Relaxed crystal structures

Pb2Mn3(HPO4)2(PO4)2 (P21/c), relaxed in r2SCAN:
{"group": "P2_1/c", "cell": {"a": 7.948, "b": 8.915, "c": 9.581, "beta": 100.94}, "sites": [["Pb", "4e", 0.408, 0.0252, 0.253], ["Mn", "2a", 0, 0, 0], ["Mn", "4e", 0.1054, 0.6373, 0.092], ["H", "4e", 0.3981, 0.1728, 0.9295], ["P", "4e", 0.1412, 0.2051, 0.7315], ["P", "4e", 0.3401, 0.7041, 0.433], ["O", "4e", 0.0477, 0.1813, 0.8566], ["O", "4e", 0.0752, 0.097, 0.608], ["O", "4e", 0.1142, 0.1299, 0.1818], ["O", "4e", 0.2498, 0.6049, 0.5275], ["O", "4e", 0.2915, 0.6697, 0.2752], ["O", "4e", 0.3137, 0.6315, 0.9702], ["O", "4e", 0.3374, 0.1863, 0.7831], ["O", "4e", 0.4615, 0.1665, 0.0359]]}

La2YMn3P3O3 (Pmmn), relaxed in r2SCAN:
{"group": "Pmmn", "origin": 2, "cell": {"a": 12.018, "b": 4.007, "c": 8.757}, "sites": [["Y", "2a", 0.25, 0.25, 0.1254], ["La", "4f", 0.5837, 0.25, 0.1397], ["Mn", "2b", 0.25, 0.75, 0.4945], ["Mn", "4f", 0.417, 0.25, 0.4973], ["P", "2a", 0.25, 0.25, 0.6542], ["P", "4f", 0.583, 0.25, 0.6599], ["O", "2b", 0.25, 0.75, 0.0086], ["O", "4f", 0.4126, 0.25, 0.0041]]}

La2YMn3P3O3 (P4/nmm), relaxed in r2SCAN:
{"group": "P4/nmm", "origin": 2, "cell": {"a": 4.003, "c": 26.249}, "sites": [["Y", "2c", 0.25, 0.25, 0.0397], ["La", "2c", 0.25, 0.25, 0.3769], ["La", "2c", 0.25, 0.25, 0.7186], ["Mn", "2b", 0.75, 0.25, 0.5], ["Mn", "4f", 0.75, 0.25, 0.1584], ["P", "2c", 0.25, 0.25, 0.2112], ["P", "2c", 0.25, 0.25, 0.5528], ["P", "2c", 0.25, 0.25, 0.8941], ["O", "2a", 0.75, 0.25, 0], ["O", "4f", 0.75, 0.25, 0.3291]]}

La2YMn3P3O3 (Cmme), relaxed in r2SCAN:
{"group": "Cmme", "cell": {"a": 17.026, "b": 5.662, "c": 8.766}, "sites": [["Y", "4g", 0, 0.25, 0.1209], ["La", "8n", 0.3343, 0.25, 0.1414], ["Mn", "4b", 0.25, 0, 0.5], ["Mn", "8i", 0.0824, 0, 0.5], ["P", "4g", 0, 0.25, 0.6591], ["P", "8n", 0.3342, 0.25, 0.6572], ["O", "4a", 0.25, 0, 0], ["O", "8h", 0.0798, 0, 0]]}
